Relaxed point defects in Sr3Se2As2MgZn (R3m)

Each is one defect in a periodic cell, named by the atoms that it adds and removes. Nearby atoms may have rearranged, and its site needn't be the most stable one. Unless it was free, the lattice is the bulk crystal's, which may come from another functional.

One Se vacancy (As14Mg7Se13Sr21Zn7), relaxed in r2SCAN+rVV10:
62
Lattice="10.8525 -3.7594 0 -19.5345 -3.7594 0 10.8525 -8.772 -14.5771" pbc="T T T"
Sr -4.343 -12.532 -14.57
Sr -0.001 -12.55 -14.56
Sr 4.343 -12.529 -14.57
Sr 8.684 -12.532 -14.569
Sr 13.023 -12.532 -14.568
Sr 17.38 -12.522 -14.559
Sr 10.839 -8.763 -14.559
Se -6.52 -11.276 -12.75
Se -2.169 -11.286 -12.75
Se 2.166 -11.287 -12.749
Se 6.517 -11.27 -12.749
Se 10.85 -11.27 -12.75
Se 15.202 -11.279 -12.749
Sr -8.697 -10.035 -10.923
Sr -4.341 -10.025 -10.918
Sr -0.002 -10.024 -10.919
Sr 4.339 -10.028 -10.918
Sr 8.683 -10.008 -10.924
Sr 13.026 -10.024 -10.918
Sr 17.379 -10.034 -10.924
As -0.001 -12.53 -9.02
As -6.519 -8.776 -9.022
As -2.171 -8.763 -9.023
As 2.17 -8.771 -9.015
As 6.509 -8.773 -9.019
As 10.854 -8.772 -9.018
As 15.202 -8.775 -9.023
Zn -2.172 -11.274 -8.224
Zn 2.169 -11.28 -8.222
Zn -4.346 -7.52 -8.224
Zn -0.001 -7.519 -8.221
Zn 4.339 -7.519 -8.221
Zn 8.681 -7.52 -8.228
Zn 13.026 -7.521 -8.223
Mg -10.853 -8.772 -6.401
Mg -6.512 -8.773 -6.403
Mg -2.17 -8.77 -6.403
Mg 2.171 -8.773 -6.399
Mg 6.512 -8.773 -6.401
Mg 0.002 -5.012 -6.4
Mg 4.342 -5.013 -6.403
As -13.024 -7.517 -5.6
As -8.682 -7.521 -5.599
As -4.342 -7.52 -5.599
As 0.001 -7.519 -5.598
As 4.341 -7.519 -5.598
As 8.682 -7.52 -5.601
As 2.172 -3.76 -5.598
Sr -15.195 -6.264 -3.643
Sr -10.853 -6.265 -3.647
Sr -6.512 -6.267 -3.645
Sr -2.17 -6.266 -3.645
Sr 2.175 -6.263 -3.642
Sr 6.512 -6.264 -3.645
Sr 10.852 -6.27 -3.643
Se -17.378 -5.009 -1.816
Se -13.022 -5.014 -1.822
Se -8.683 -5.013 -1.821
Se -4.34 -5.013 -1.825
Se 0.002 -5.027 -1.815
Se 4.353 -5.004 -1.815
Se 8.684 -5.01 -1.821
